Relaxed crystal structures

Ni2NbSe3 (P21/m), relaxed in r2SCAN+rVV10:
{"group": "P2_1/m", "cell": {"a": 6.911, "b": 3.564, "c": 9.654, "beta": 104.45}, "sites": [["Ni", "2e", 0.0584, 0.25, 0.4311], ["Ni", "2e", 0.5916, 0.25, 0.0886], ["Nb", "2e", 0.2205, 0.25, 0.7046], ["Se", "2e", 0.5795, 0.25, 0.8395], ["Se", "2e", 0.7192, 0.25, 0.4942], ["Se", "2e", 0.9499, 0.25, 0.1723]]}

Nb2Se3S (P3m1), relaxed in r2SCAN+rVV10:
{"group": "P3m1", "cell": {"a": 3.442, "c": 12.648}, "sites": [["Nb", "1a", 0, 0, 0.25], ["Nb", "1a", 0, 0, 0.7645], ["Se", "1b", "1/3", "2/3", 0.1175], ["Se", "1b", "1/3", "2/3", 0.3827], ["Se", "1c", "2/3", "1/3", 0.6297], ["S", "1c", "2/3", "1/3", 0.8825]]}

Hf2Se3S (P-3m1), relaxed in r2SCAN+rVV10:
{"group": "P-3m1", "cell": {"a": 7.438, "c": 6.156}, "sites": [["Hf", "1a", 0, 0, 0], ["Hf", "3e", 0.5, 0, 0], ["S", "2d", "1/3", "2/3", 0.7756], ["Se", "6i", 0.1664, 0.8336, 0.2564]]}

W2Se3S (R3m), relaxed in r2SCAN+rVV10:
{"group": "R3m", "cell": {"a": 6.536, "c": 19.54}, "sites": [["W", "3a", 0, 0, 0.3333], ["W", "9b", 0.8366, 0.1634, -0.0004], ["S", "3a", 0, 0, 0.0786], ["S", "3a", 0, 0, 0.9206], ["Se", "9b", 0.5007, 0.4993, 0.0852], ["Se", "9b", 0.5, 0.5, 0.9142]]}

Hf2OSe3 (P-3m1), relaxed in r2SCAN+rVV10:
{"group": "P-3m1", "cell": {"a": 3.696, "c": 21.826}, "sites": [["Hf", "2d", "1/3", "2/3", 0.0646], ["O", "2d", "1/3", "2/3", 0.9672], ["Se", "2c", 0, 0, 0.1382], ["Se", "2d", "1/3", "2/3", 0.7156], ["Hf", "2c", 0, 0, 0.3569], ["Se", "2d", "1/3", "2/3", 0.4294]]}

Zr2OSe3 (P-3m1), relaxed in r2SCAN+rVV10:
{"group": "P-3m1", "cell": {"a": 3.729, "c": 21.816}, "sites": [["Zr", "2d", "1/3", "2/3", 0.0647], ["O", "2d", "1/3", "2/3", 0.9668], ["Se", "2c", 0, 0, 0.1391], ["Se", "2d", "1/3", "2/3", 0.7158], ["Zr", "2c", 0, 0, 0.3573], ["Se", "2d", "1/3", "2/3", 0.4304]]}

Hf2OSe3 (P21/m), relaxed in r2SCAN+rVV10:
{"group": "P2_1/m", "cell": {"a": 12.443, "b": 3.626, "c": 6.251, "beta": 84.28}, "sites": [["Hf", "2e", 0.893, 0.25, -0.0218], ["Hf", "2e", 0.3672, 0.25, 0.0215], ["O", "2e", 0.0576, 0.25, 0.8909], ["Se", "2e", 0.1847, 0.25, 0.2905], ["Se", "2e", 0.7115, 0.25, 0.2346], ["Se", "2e", 0.5463, 0.25, 0.7419]]}

Zr2Se3S (P-3m1), relaxed in r2SCAN+rVV10:
{"group": "P-3m1", "cell": {"a": 7.517, "c": 6.13}, "sites": [["Zr", "1a", 0, 0, 0], ["Zr", "3e", 0.5, 0, 0], ["S", "2d", "1/3", "2/3", 0.7736], ["Se", "6i", 0.1664, 0.8336, 0.2588]]}

Th2OSe3 (P-3m1), relaxed in r2SCAN+rVV10:
{"group": "P-3m1", "cell": {"a": 4.224, "c": 21.831}, "sites": [["Th", "2d", "1/3", "2/3", 0.0699], ["O", "2d", "1/3", "2/3", 0.9657], ["Se", "2c", 0, 0, 0.1424], ["Se", "2d", "1/3", "2/3", 0.7155], ["Th", "2c", 0, 0, 0.3562], ["Se", "2d", "1/3", "2/3", 0.4282]]}

Zr2OSe3 (R-3m), relaxed in r2SCAN+rVV10:
{"group": "R-3m", "cell": {"a": 3.728, "c": 64.959}, "sites": [["Zr", "6c", 0, 0, 0.3551], ["O", "6c", 0, 0, 0.3222], ["Se", "6c", 0, 0, 0.0467], ["Se", "6c", 0, 0, 0.7608], ["Zr", "6c", 0, 0, 0.4521], ["Se", "6c", 0, 0, 0.1433]]}

Zr2OSe3 (P21/m), relaxed in r2SCAN+rVV10:
{"group": "P2_1/m", "cell": {"a": 7.16, "b": 3.723, "c": 9.074, "beta": 89.56}, "sites": [["Zr", "2e", 0.9128, 0.25, 0.1417], ["Zr", "2e", 0.6522, 0.25, 0.7881], ["O", "2e", 0.9473, 0.25, 0.895], ["Se", "2e", 0.3378, 0.25, 0.9739], ["Se", "2e", 0.1463, 0.25, 0.3679], ["Se", "2e", 0.6034, 0.25, 0.323]]}
